Relaxed structures from a DFT study of interstitial H at the Si core of the basal 90° Shockley partial in SiC (P63mc)

They can include metastable forms and reference structures, such as a clean host or a free molecule. Learned potentials proposed many of the starting structures, and made any amorphous part.

The host after the guest has left (448 C and 448 Si atoms), relaxed in r2SCAN:
896
Lattice="19.5304 -20.1947 -1.4829 17.7455 20.1947 1.5496 0 0 12.3107" pbc="T T T"
C 7.007 -2.982 -0.084
Si 5.329 -2.255 -0.101
C 19.122 -17.964 -0.015
Si 20.914 -17.342 -0.023
C 15.703 -15.412 -0.001
C 20.993 -15.448 -0.003
Si 17.475 -14.792 0.002
Si 22.783 -14.827 0
C 17.504 -12.9 0.017
C 22.817 -12.922 0.023
Si 15.741 -12.267 0.021
Si 21.045 -12.285 0.023
Si 26.389 -12.317 0.044
C 10.426 -10.419 0.021
C 15.736 -10.39 0.035
C 21.05 -10.39 0.039
C 26.395 -10.4 0.048
Si 13.961 -9.776 0.033
Si 19.27 -9.757 0.041
Si 24.614 -9.754 0.045
C 8.643 -7.956 0.003
C 13.936 -7.899 0.049
C 29.965 -7.823 0.048
Si 10.415 -7.359 0.035
C 31.791 -5.287 0.021
Si 6.93 -4.856 -0.033
C 33.718 -2.801 0.003
Si 31.951 -2.109 0.005
C 19.244 -7.862 0.056
C 24.604 -7.84 0.056
Si 15.691 -7.257 0.057
Si 21.015 -7.232 0.059
Si 26.386 -7.191 0.058
C 10.407 -5.51 0.059
C 15.638 -5.374 0.079
C 20.959 -5.342 0.075
C 26.362 -5.278 0.07
Si 12.133 -4.819 0.081
Si 17.385 -4.727 0.081
Si 22.727 -4.698 0.079
Si 28.154 -4.611 0.052
C 12.079 -2.934 0.127
C 17.27 -2.835 0.101
C 22.612 -2.805 0.1
C 28.111 -2.68 0.051
Si 15.476 -2.218 0.115
Si 20.787 -2.191 0.099
Si 26.226 -2.108 0.117
C 15.252 -0.333 0.142
C 20.577 -0.308 0.115
Si 18.77 0.322 0.113
Si 24.106 0.366 0.136
Si 10.315 -2.409 0.154
C 25.977 -0.225 0.202
Si 13.425 0.279 0.191
C 9.894 -0.575 0.451
C 8.306 -0.561 1.102
C 29.722 -0.216 1.318
Si 7.885 -2.394 1.442
C 2.931 -0.318 1.423
Si 4.759 0.291 1.371
C 4.942 2.183 1.435
Si 6.78 2.766 1.44
Si 18.259 -17.327 1.525
C 23.662 -15.472 1.535
C 18.337 -15.436 1.538
Si 14.841 -14.769 1.539
Si 20.118 -14.809 1.539
Si 7.762 -7.354 1.536
C 7.774 -5.498 1.52
C 4.432 -2.878 1.45
Si 2.709 -2.214 1.457
Si 34.667 -2.177 1.542
Si 29.218 -2.063 1.499
C 34.923 -0.285 1.542
Si 36.709 0.337 1.531
Si 31.497 0.387 1.507
C 31.615 2.288 1.523
Si 33.387 2.895 1.534
Si 28.196 3.001 1.514
C 6.823 4.675 1.494
C 28.194 4.856 1.537
C 12.203 9.782 1.548
Si 10.426 10.44 1.541
Si 15.773 10.413 1.549
C 15.793 12.316 1.531
C 21.096 12.28 1.534
Si 17.579 12.934 1.528
Si 22.868 12.883 1.534
Si 12.229 12.992 1.523
C 17.637 14.827 1.509
C 22.903 14.761 1.512
Si 14.085 15.499 1.507
Si 19.429 15.452 1.504
C 19.549 17.35 1.475
Si 17.805 17.999 1.48
C 14.86 -12.888 1.555
C 20.154 -12.911 1.558
C 25.489 -12.947 1.576
Si 13.093 -12.268 1.557
Si 18.386 -12.279 1.56
Si 23.713 -12.297 1.567
C 13.087 -10.403 1.569
C 18.387 -10.391 1.576
C 23.722 -10.392 1.581
Si 11.31 -9.809 1.564
Si 16.612 -9.761 1.577
Si 21.939 -9.756 1.581
Si 27.288 -9.751 1.59
C 11.297 -7.947 1.575
C 16.583 -7.872 1.594
C 21.921 -7.853 1.595
C 27.29 -7.824 1.594
Si 13.049 -7.298 1.59
Si 18.346 -7.241 1.598
Si 23.699 -7.215 1.598
Si 29.075 -7.177 1.59
C 13.013 -5.424 1.615
C 18.287 -5.355 1.616
C 23.654 -5.317 1.613
C 29.088 -5.25 1.581
Si 9.537 -4.92 1.6
Si 14.745 -4.751 1.623
Si 20.045 -4.715 1.618
Si 25.432 -4.655 1.616
Si 30.92 -4.657 1.573
C 19.926 -2.823 1.635
C 25.336 -2.754 1.645
C 31.003 -2.76 1.553
Si 18.119 -2.202 1.64
Si 23.484 -2.166 1.64
Si 21.438 0.335 1.645
C 10.51 2.085 1.646
C 15.938 2.203 1.64
C 21.261 2.225 1.621
C 26.459 2.371 1.611
Si 12.304 2.77 1.642
Si 17.702 2.837 1.626
Si 23.003 2.867 1.615
C 12.238 4.673 1.599
C 17.615 4.727 1.6
C 22.93 4.751 1.59
Si 8.629 5.287 1.559
Si 14.021 5.334 1.597
Si 19.381 5.364 1.593
Si 24.676 5.41 1.573
Si 29.955 5.463 1.553
C 8.636 7.219 1.553
C 13.991 7.242 1.574
C 19.339 7.257 1.574
C 24.648 7.285 1.565
C 29.956 7.328 1.566
Si 12.203 7.867 1.566
Si 17.558 7.881 1.572
Si 22.873 7.885 1.569
Si 28.18 7.918 1.562
C 17.547 9.773 1.554
C 22.856 9.759 1.557
Si 21.088 10.393 1.552
Si 26.395 10.376 1.561
C 9.553 -3.089 1.664
C 14.645 -2.859 1.652
Si 12.862 -2.26 1.675
C 17.917 -0.317 1.652
C 23.26 -0.284 1.663
Si 16.104 0.309 1.67
C 12.574 -0.377 1.757
Si 26.686 0.528 1.827
Si 10.703 0.185 1.889
Si 7.49 0.205 2.749
Si 28.87 0.54 2.787
C 5.618 -0.362 2.882
Si 6.93 -4.856 3.045
C 7.006 -2.982 2.994
Si 5.328 -2.256 2.978
Si 2.08 0.321 2.976
C 7.687 2.103 2.969
C 2.249 2.213 2.994
C 29.032 2.387 3.04
Si 4.061 2.825 2.983
Si 5.933 5.331 3.035
C 14.965 14.848 3.049
C 20.283 14.806 3.047
Si 22.065 15.42 3.042
Si 16.771 15.468 3.045
C 16.891 17.365 3.025
C 19.11 -17.967 3.062
Si 20.908 -17.345 3.054
C 20.989 -15.45 3.074
C 15.695 -15.42 3.076
Si 17.468 -14.797 3.079
Si 22.78 -14.828 3.078
C 17.501 -12.904 3.095
C 22.816 -12.923 3.101
Si 15.738 -12.272 3.097
Si 21.043 -12.286 3.1
Si 26.389 -12.317 3.122
C 10.426 -10.42 3.099
C 15.735 -10.394 3.112
C 21.05 -10.391 3.116
C 26.396 -10.4 3.126
Si 13.961 -9.777 3.111
Si 19.27 -9.759 3.117
Si 24.616 -9.751 3.123
C 8.643 -7.957 3.08
C 13.936 -7.899 3.127
C 19.244 -7.863 3.133
C 24.61 -7.834 3.134
C 29.969 -7.829 3.128
Si 10.415 -7.36 3.113
Si 15.691 -7.257 3.135
Si 21.015 -7.232 3.136
Si 26.394 -7.182 3.135
C 10.407 -5.51 3.137
C 26.376 -5.26 3.144
C 31.807 -5.315 3.113
Si 28.174 -4.58 3.109
C 33.735 -2.808 3.088
C 28.17 -2.6 3.075
Si 31.969 -2.148 3.084
C 32.275 -0.262 3.055
Si 34.064 0.355 3.067
C 34.221 2.246 3.074
Si 9.546 2.692 3.137
Si 30.784 2.949 3.063
Si 25.586 2.957 3.144
C 9.53 4.626 3.116
C 14.936 4.712 3.141
C 20.279 4.735 3.134
C 25.555 4.819 3.118
C 30.822 4.822 3.084
Si 11.321 5.298 3.129
Si 16.71 5.355 3.134
Si 22.036 5.376 3.126
Si 27.309 5.454 3.084
C 11.311 7.222 3.107
C 16.67 7.254 3.114
C 21.997 7.262 3.11
C 27.298 7.317 3.097
Si 9.53 7.865 3.092
Si 14.883 7.877 3.11
Si 20.22 7.881 3.109
Si 25.522 7.903 3.103
C 9.535 9.788 3.08
C 14.878 9.778 3.091
C 20.205 9.766 3.094
C 25.509 9.765 3.1
Si 13.1 10.424 3.083
Si 18.435 10.404 3.089
Si 23.736 10.38 3.094
C 13.117 12.34 3.066
C 18.452 12.301 3.071
C 23.735 12.254 3.077
Si 20.23 12.917 3.068
Si 14.912 12.951 3.066
C 15.637 -5.374 3.157
C 20.959 -5.341 3.153
Si 12.133 -4.82 3.158
Si 17.384 -4.727 3.158
Si 22.727 -4.697 3.155
C 12.079 -2.934 3.205
C 17.269 -2.835 3.178
C 22.61 -2.803 3.173
Si 10.316 -2.409 3.232
Si 15.475 -2.218 3.192
Si 20.786 -2.19 3.172
Si 26.222 -2.082 3.181
C 15.251 -0.333 3.218
C 20.582 -0.306 3.179
Si 18.771 0.322 3.183
Si 24.063 0.363 3.228
C 13.245 2.172 3.193
C 18.608 2.215 3.165
C 23.878 2.253 3.161
Si 15.019 2.819 3.174
Si 20.362 2.848 3.156
C 25.86 -0.225 3.316
Si 13.425 0.279 3.268
C 9.894 -0.575 3.529
C 8.307 -0.561 4.179
C 29.625 -0.196 4.397
C 4.431 -2.878 4.529
Si 7.886 -2.394 4.519
Si 2.707 -2.214 4.537
C 2.931 -0.319 4.505
Si 4.759 0.291 4.451
C 4.942 2.182 4.513
Si 6.781 2.766 4.518
Si 18.249 -17.329 4.601
C 23.661 -15.473 4.612
C 18.332 -15.438 4.615
Si 14.836 -14.774 4.617
Si 20.114 -14.811 4.616
C 14.858 -12.892 4.632
C 20.152 -12.912 4.635
Si 13.092 -12.272 4.632
Si 18.384 -12.28 4.637
Si 23.713 -12.297 4.644
C 13.086 -10.406 4.646
Si 11.31 -9.81 4.642
Si 7.763 -7.355 4.614
C 7.775 -5.498 4.598
Si 30.916 -4.658 4.649
C 30.993 -2.758 4.628
Si 34.663 -2.18 4.626
Si 29.203 -2.052 4.581
C 34.884 -0.287 4.614
Si 36.687 0.336 4.606
Si 31.413 0.39 4.554
C 31.595 2.278 4.599
Si 33.369 2.887 4.611
Si 28.177 3.007 4.597
C 6.823 4.675 4.572
C 28.187 4.858 4.617
Si 8.629 5.286 4.637
Si 29.954 5.45 4.624
C 8.637 7.218 4.63
C 24.644 7.295 4.644
C 29.956 7.319 4.641
Si 12.204 7.867 4.644
Si 17.558 7.881 4.649
Si 22.87 7.889 4.647
Si 28.181 7.916 4.639
C 12.205 9.781 4.626
C 17.547 9.773 4.632
C 22.854 9.762 4.635
Si 10.427 10.437 4.62
Si 15.773 10.412 4.627
Si 21.086 10.395 4.63
Si 26.394 10.374 4.639
C 15.793 12.315 4.61
C 21.095 12.282 4.612
Si 17.578 12.934 4.607
Si 22.867 12.883 4.612
Si 12.236 12.977 4.609
C 17.636 14.827 4.589
C 22.903 14.761 4.59
Si 14.094 15.489 4.589
Si 19.429 15.452 4.582
C 19.55 17.348 4.554
Si 17.807 17.998 4.561
C 18.019 19.893 4.551
C 25.489 -12.947 4.653
C 18.386 -10.392 4.652
C 23.722 -10.392 4.657
Si 16.611 -9.762 4.654
Si 21.939 -9.756 4.657
Si 27.288 -9.75 4.667
C 11.297 -7.948 4.652
C 16.583 -7.873 4.671
C 21.921 -7.852 4.672
C 27.29 -7.823 4.671
Si 13.049 -7.298 4.668
Si 18.346 -7.241 4.674
Si 23.7 -7.213 4.675
Si 29.074 -7.174 4.664
C 13.013 -5.424 4.693
C 18.286 -5.355 4.693
C 23.655 -5.315 4.688
C 29.085 -5.238 4.651
Si 9.537 -4.92 4.677
Si 14.746 -4.751 4.7
Si 20.044 -4.715 4.694
Si 25.435 -4.652 4.688
C 9.553 -3.09 4.742
C 14.646 -2.858 4.73
C 19.923 -2.822 4.709
C 25.339 -2.754 4.71
Si 18.118 -2.201 4.715
Si 23.475 -2.163 4.713
C 17.916 -0.315 4.725
C 23.208 -0.284 4.745
Si 16.104 0.31 4.745
Si 21.412 0.335 4.724
C 10.511 2.085 4.723
C 15.938 2.203 4.716
C 21.249 2.227 4.699
C 26.438 2.38 4.69
Si 12.304 2.77 4.72
Si 17.702 2.838 4.702
Si 22.989 2.872 4.693
C 12.238 4.673 4.677
C 17.616 4.727 4.677
C 22.924 4.756 4.668
Si 14.021 5.333 4.674
Si 19.382 5.364 4.67
Si 24.667 5.426 4.654
C 13.992 7.242 4.652
C 19.34 7.257 4.651
Si 12.863 -2.26 4.753
C 12.575 -0.377 4.835
Si 26.619 0.533 4.915
Si 10.704 0.185 4.967
Si 7.492 0.205 5.827
Si 28.817 0.532 5.905
C 5.62 -0.362 5.959
C 7.687 2.103 6.046
C 19.107 -17.966 6.136
Si 20.906 -17.345 6.13
Si 6.93 -4.856 6.122
C 7.007 -2.982 6.072
C 28.151 -2.607 6.149
Si 5.329 -2.256 6.055
C 32.213 -0.256 6.126
Si 2.07 0.321 6.053
Si 34.02 0.356 6.141
C 2.245 2.212 6.07
C 34.208 2.245 6.149
C 29.013 2.38 6.124
Si 4.059 2.825 6.06
Si 30.771 2.943 6.141
Si 5.933 5.331 6.112
Si 14.913 12.95 6.148
Si 20.229 12.918 6.147
C 14.967 14.846 6.133
C 20.282 14.807 6.127
Si 22.064 15.42 6.121
Si 16.771 15.469 6.126
C 16.889 17.366 6.106
C 20.988 -15.451 6.15
C 15.693 -15.418 6.154
Si 17.468 -14.796 6.157
Si 22.78 -14.828 6.154
C 17.501 -12.903 6.173
C 22.816 -12.923 6.177
Si 15.737 -12.272 6.174
Si 21.043 -12.286 6.176
Si 26.389 -12.317 6.199
C 10.426 -10.421 6.178
C 15.735 -10.393 6.189
C 21.05 -10.391 6.192
C 26.396 -10.4 6.203
Si 13.96 -9.778 6.188
Si 19.27 -9.758 6.193
Si 24.615 -9.752 6.2
C 8.644 -7.957 6.158
C 13.936 -7.899 6.204
C 19.244 -7.862 6.21
C 24.608 -7.836 6.211
C 29.967 -7.828 6.203
Si 10.415 -7.36 6.191
Si 15.691 -7.257 6.212
Si 21.014 -7.232 6.213
Si 26.391 -7.185 6.211
C 10.407 -5.51 6.215
C 15.638 -5.373 6.234
C 20.956 -5.342 6.229
C 26.371 -5.266 6.218
C 31.801 -5.312 6.193
Si 12.133 -4.819 6.236
Si 17.385 -4.726 6.236
Si 22.724 -4.699 6.23
Si 28.166 -4.583 6.184
C 22.601 -2.806 6.244
C 33.72 -2.803 6.168
Si 20.779 -2.188 6.248
Si 31.949 -2.145 6.164
C 18.604 2.215 6.244
C 23.861 2.256 6.237
Si 9.546 2.692 6.215
Si 20.357 2.85 6.236
Si 25.563 2.974 6.218
C 9.53 4.626 6.194
C 14.937 4.712 6.219
C 20.277 4.736 6.213
C 25.546 4.831 6.193
C 30.816 4.816 6.16
Si 11.322 5.298 6.207
Si 16.711 5.354 6.212
Si 22.034 5.378 6.206
Si 27.305 5.457 6.164
C 11.311 7.222 6.185
C 16.671 7.253 6.191
C 21.997 7.264 6.189
C 27.297 7.318 6.176
Si 9.53 7.865 6.17
Si 14.884 7.876 6.188
Si 20.22 7.882 6.188
Si 25.521 7.903 6.183
C 9.534 9.786 6.158
C 14.88 9.776 6.17
C 20.205 9.766 6.172
C 25.509 9.765 6.179
Si 13.102 10.42 6.164
Si 18.435 10.405 6.168
Si 23.736 10.38 6.172
C 13.121 12.333 6.151
C 18.451 12.302 6.15
C 23.735 12.254 6.155
C 12.079 -2.934 6.282
C 17.271 -2.833 6.256
Si 10.316 -2.409 6.309
Si 15.476 -2.218 6.27
Si 26.201 -2.088 6.252
C 15.254 -0.332 6.296
C 20.56 -0.305 6.258
Si 13.426 0.279 6.346
Si 18.761 0.323 6.262
Si 24.014 0.363 6.298
C 13.246 2.172 6.271
Si 15.02 2.819 6.252
C 25.795 -0.234 6.377
C 9.895 -0.575 6.607
C 8.307 -0.561 7.257
C 29.588 -0.22 7.517
Si 4.76 0.291 7.526
C 4.432 -2.877 7.606
Si 7.886 -2.394 7.597
Si 2.708 -2.214 7.614
C 2.932 -0.319 7.578
C 4.942 2.182 7.59
Si 6.781 2.766 7.595
C 6.823 4.675 7.649
C 19.544 17.351 7.635
Si 17.799 17.999 7.643
C 17.998 19.894 7.628
Si 18.256 -17.325 7.677
C 23.661 -15.472 7.689
C 18.337 -15.433 7.692
Si 14.84 -14.767 7.697
Si 20.118 -14.808 7.692
C 14.859 -12.886 7.711
C 20.155 -12.91 7.712
C 25.489 -12.947 7.73
Si 13.092 -12.27 7.71
Si 18.388 -12.275 7.713
Si 23.713 -12.297 7.721
C 13.086 -10.405 7.723
C 18.388 -10.388 7.728
C 23.721 -10.393 7.734
Si 11.31 -9.809 7.719
Si 16.612 -9.76 7.73
Si 21.938 -9.757 7.735
Si 27.287 -9.751 7.745
C 11.297 -7.947 7.73
C 16.583 -7.872 7.748
C 21.918 -7.855 7.749
C 27.287 -7.826 7.748
Si 7.763 -7.355 7.691
Si 13.049 -7.298 7.745
Si 29.072 -7.177 7.738
C 7.775 -5.498 7.675
C 29.08 -5.25 7.723
Si 30.907 -4.653 7.729
C 30.973 -2.752 7.71
Si 34.639 -2.173 7.71
Si 29.175 -2.077 7.666
C 34.843 -0.279 7.696
Si 36.668 0.339 7.685
Si 31.372 0.398 7.654
C 31.589 2.281 7.677
Si 33.365 2.889 7.689
Si 28.167 3.008 7.677
C 22.923 4.756 7.749
C 28.184 4.857 7.697
Si 8.629 5.286 7.714
Si 19.381 5.364 7.75
Si 24.669 5.418 7.741
Si 29.952 5.45 7.702
C 8.636 7.218 7.708
C 13.992 7.242 7.729
C 19.339 7.257 7.73
C 24.645 7.29 7.727
C 29.955 7.319 7.718
Si 12.204 7.867 7.722
Si 17.558 7.881 7.728
Si 22.871 7.888 7.726
Si 28.18 7.915 7.718
C 12.205 9.782 7.706
C 17.547 9.773 7.71
C 22.855 9.761 7.713
Si 10.427 10.437 7.696
Si 15.772 10.413 7.707
Si 21.087 10.394 7.708
Si 26.395 10.374 7.717
C 15.792 12.317 7.691
C 21.095 12.281 7.689
Si 17.578 12.935 7.687
Si 22.868 12.883 7.689
Si 12.234 12.979 7.687
C 17.634 14.829 7.67
C 22.903 14.76 7.668
Si 14.087 15.493 7.669
Si 19.427 15.453 7.662
Si 18.346 -7.241 7.752
Si 23.695 -7.218 7.752
C 13.013 -5.424 7.771
C 18.287 -5.354 7.771
C 23.646 -5.322 7.764
Si 9.537 -4.92 7.755
Si 14.746 -4.751 7.778
Si 20.045 -4.714 7.772
Si 25.422 -4.664 7.76
C 9.553 -3.089 7.819
C 14.647 -2.858 7.808
C 19.926 -2.821 7.79
C 25.307 -2.771 7.77
Si 12.863 -2.26 7.83
Si 18.119 -2.2 7.796
Si 23.457 -2.164 7.785
C 17.917 -0.315 7.808
C 23.173 -0.287 7.818
Si 16.104 0.31 7.826
Si 21.394 0.335 7.801
C 10.511 2.085 7.801
C 15.938 2.203 7.795
C 21.245 2.227 7.779
C 26.415 2.402 7.751
Si 12.305 2.77 7.797
Si 17.701 2.837 7.782
Si 22.986 2.873 7.775
C 12.238 4.673 7.755
C 17.616 4.727 7.756
Si 14.022 5.333 7.752
C 12.576 -0.377 7.913
Si 26.54 0.547 7.928
Si 10.704 0.185 8.044
Si 7.491 0.205 8.904
Si 28.66 0.545 8.924
C 5.619 -0.362 9.036
C 7.007 -2.982 9.149
Si 5.329 -2.256 9.132
Si 2.074 0.322 9.124
C 7.687 2.103 9.124
C 2.246 2.214 9.146
Si 4.06 2.825 9.136
C 19.116 -17.962 9.213
Si 20.911 -17.342 9.207
C 15.721 -15.38 9.235
C 20.991 -15.448 9.228
Si 17.485 -14.777 9.235
Si 22.782 -14.827 9.232
C 8.644 -7.956 9.236
Si 6.93 -4.856 9.2
Si 28.142 -4.611 9.248
C 28.084 -2.68 9.188
Si 33.999 0.374 9.239
C 34.217 2.258 9.228
C 29.025 2.36 9.199
Si 30.785 2.947 9.222
C 30.816 4.82 9.238
Si 5.933 5.331 9.189
Si 27.307 5.45 9.248
Si 9.53 7.865 9.248
C 9.534 9.788 9.236
C 14.878 9.778 9.248
C 20.205 9.766 9.25
Si 13.1 10.425 9.244
Si 18.435 10.405 9.246
Si 23.736 10.38 9.25
C 13.116 12.343 9.234
C 18.452 12.301 9.228
C 23.736 12.254 9.233
Si 20.23 12.917 9.224
Si 14.91 12.956 9.228
C 20.283 14.807 9.204
C 14.958 14.855 9.216
Si 22.065 15.42 9.198
Si 16.764 15.473 9.206
C 16.872 17.373 9.188
C 17.51 -12.89 9.251
C 22.817 -12.922 9.255
Si 15.742 -12.267 9.251
Si 21.044 -12.285 9.255
Si 26.388 -12.317 9.277
C 10.426 -10.42 9.255
C 15.736 -10.39 9.266
C 21.05 -10.391 9.27
C 26.395 -10.4 9.281
Si 13.961 -9.777 9.266
Si 19.27 -9.757 9.272
Si 24.613 -9.755 9.277
C 13.937 -7.899 9.282
C 19.244 -7.862 9.288
C 24.602 -7.841 9.288
C 29.964 -7.823 9.283
Si 10.416 -7.359 9.268
Si 15.691 -7.257 9.29
Si 21.015 -7.232 9.291
Si 26.383 -7.192 9.289
C 10.407 -5.51 9.292
C 15.638 -5.373 9.312
C 20.958 -5.341 9.308
C 26.354 -5.28 9.294
C 31.783 -5.283 9.283
Si 12.133 -4.819 9.313
Si 17.385 -4.726 9.314
Si 22.726 -4.698 9.311
C 17.271 -2.834 9.334
C 22.609 -2.804 9.332
C 33.684 -2.779 9.257
Si 15.476 -2.218 9.348
Si 20.784 -2.188 9.332
Si 26.163 -2.108 9.298
Si 31.894 -2.102 9.264
C 20.571 -0.305 9.35
C 32.135 -0.211 9.259
Si 18.766 0.322 9.347
C 13.246 2.171 9.349
C 18.605 2.215 9.325
C 23.866 2.252 9.317
Si 9.546 2.692 9.292
Si 15.02 2.819 9.33
Si 20.358 2.849 9.317
Si 25.583 2.943 9.307
C 9.53 4.626 9.271
C 14.936 4.712 9.297
C 20.278 4.735 9.293
C 25.553 4.81 9.284
Si 11.321 5.298 9.284
Si 16.71 5.355 9.291
Si 22.034 5.376 9.287
C 11.311 7.222 9.263
C 16.67 7.254 9.269
C 21.996 7.262 9.268
C 27.297 7.314 9.255
Si 14.883 7.877 9.266
Si 20.22 7.881 9.266
Si 25.522 7.903 9.263
C 25.51 9.765 9.257
C 12.079 -2.934 9.36
Si 10.316 -2.409 9.387
C 15.253 -0.333 9.375
C 25.737 -0.255 9.397
Si 13.426 0.279 9.424
Si 23.996 0.357 9.36
C 9.894 -0.575 9.684
C 8.307 -0.561 10.334
C 28.408 -0.231 10.637
Si 4.759 0.291 10.603
C 4.432 -2.877 10.683
Si 7.886 -2.394 10.674
Si 2.709 -2.214 10.69
C 2.931 -0.318 10.653
Si 36.691 0.341 10.749
C 4.941 2.183 10.667
Si 6.78 2.766 10.672
C 6.823 4.675 10.727
C 17.635 14.829 10.745
C 22.904 14.76 10.745
Si 19.428 15.453 10.738
C 19.546 17.35 10.709
Si 17.802 18 10.716
C 18.007 19.895 10.693
Si 18.27 -17.32 10.759
C 23.662 -15.472 10.767
C 18.344 -15.429 10.771
Si 14.853 -14.752 10.775
Si 20.122 -14.806 10.773
C 14.864 -12.876 10.79
C 20.157 -12.908 10.791
C 25.489 -12.947 10.809
Si 13.093 -12.268 10.788
Si 18.39 -12.273 10.793
Si 23.713 -12.298 10.8
C 13.086 -10.403 10.801
C 18.388 -10.387 10.809
C 23.721 -10.394 10.813
Si 11.31 -9.808 10.797
Si 16.612 -9.76 10.809
Si 21.938 -9.757 10.813
Si 27.286 -9.751 10.823
C 11.297 -7.947 10.807
C 16.583 -7.872 10.826
C 21.919 -7.854 10.828
C 27.285 -7.825 10.826
Si 7.763 -7.354 10.769
Si 13.049 -7.298 10.823
Si 18.346 -7.241 10.83
Si 23.697 -7.217 10.83
Si 29.068 -7.172 10.819
C 7.775 -5.498 10.753
C 13.013 -5.424 10.848
C 18.287 -5.354 10.849
C 23.652 -5.318 10.845
C 29.06 -5.238 10.807
Si 9.537 -4.92 10.833
Si 25.431 -4.66 10.847
Si 30.865 -4.6 10.808
C 30.865 -2.627 10.797
Si 34.655 -2.171 10.777
Si 28.906 -2.06 10.756
C 34.889 -0.278 10.75
C 26.485 2.29 10.824
C 31.668 2.399 10.769
Si 33.418 2.942 10.771
Si 28.192 2.985 10.755
C 12.238 4.673 10.832
C 17.615 4.727 10.834
C 22.926 4.753 10.828
C 28.189 4.842 10.775
Si 8.628 5.287 10.792
Si 14.021 5.334 10.83
Si 19.381 5.364 10.828
Si 24.672 5.415 10.817
Si 29.953 5.452 10.781
C 8.636 7.219 10.786
C 13.991 7.242 10.807
C 19.339 7.257 10.808
C 24.646 7.288 10.804
C 29.955 7.321 10.796
Si 12.203 7.867 10.8
Si 17.558 7.881 10.805
Si 22.871 7.887 10.804
Si 28.18 7.916 10.795
C 12.203 9.782 10.783
C 17.547 9.773 10.787
C 22.855 9.76 10.791
Si 10.426 10.44 10.775
Si 15.773 10.413 10.783
Si 21.087 10.394 10.785
Si 26.395 10.375 10.795
C 15.793 12.316 10.766
C 21.096 12.281 10.767
Si 17.579 12.935 10.763
Si 22.868 12.883 10.767
Si 12.226 12.994 10.772
Si 14.072 15.51 10.751
Si 14.746 -4.751 10.856
Si 20.046 -4.715 10.851
C 9.553 -3.089 10.897
C 14.646 -2.859 10.885
C 19.927 -2.822 10.869
C 25.339 -2.757 10.874
Si 12.863 -2.26 10.908
Si 18.119 -2.202 10.874
Si 23.477 -2.165 10.875
C 17.917 -0.316 10.888
C 23.223 -0.286 10.92
Si 16.104 0.31 10.905
Si 21.42 0.334 10.894
Si 26.644 0.393 10.887
Si 31.493 0.548 10.885
C 10.51 2.085 10.879
C 15.938 2.203 10.874
C 21.254 2.225 10.86
Si 12.304 2.77 10.875
Si 17.702 2.837 10.86
Si 22.994 2.868 10.853
C 12.575 -0.377 10.99
Si 10.703 0.185 11.122
Si 7.491 0.205 11.982
Si 29.416 0.582 11.954
C 5.618 -0.362 12.113
Si 2.077 0.322 12.202
C 7.687 2.104 12.201
C 2.248 2.214 12.224
Si 4.061 2.826 12.215
C 32.366 -0.246 12.322
Si 34.107 0.363 12.311
C 34.241 2.259 12.308
C 29.058 2.389 12.27
Si 30.808 3.004 12.305
C 9.529 4.626 12.349
C 25.565 4.796 12.344
C 30.829 4.857 12.326
Si 5.933 5.331 12.268
Si 27.312 5.45 12.319
C 11.31 7.222 12.34
C 16.67 7.254 12.347
C 21.996 7.261 12.345
C 27.299 7.314 12.331
Si 9.53 7.866 12.325
Si 14.883 7.877 12.343
Si 20.22 7.881 12.343
Si 25.523 7.903 12.338
C 9.534 9.788 12.313
C 14.878 9.778 12.324
C 20.205 9.765 12.327
C 25.51 9.765 12.334
Si 13.1 10.424 12.319
Si 18.436 10.405 12.323
Si 23.737 10.38 12.327
C 13.118 12.34 12.304
C 18.453 12.301 12.304
C 23.736 12.254 12.311
Si 20.23 12.917 12.302
Si 14.912 12.955 12.3
C 20.283 14.807 12.28
C 14.962 14.853 12.283
Si 22.065 15.42 12.275
Si 16.768 15.472 12.28
C 16.882 17.37 12.258
C 13.245 2.171 12.426
C 18.608 2.214 12.402
C 23.892 2.249 12.389
Si 9.545 2.692 12.37
Si 15.019 2.819 12.408
Si 20.362 2.848 12.394
Si 25.611 2.921 12.365
C 14.936 4.712 12.374
C 20.278 4.735 12.37
Si 11.321 5.298 12.362
Si 16.71 5.355 12.368
Si 22.035 5.375 12.362
C 18.011 19.896 13.771
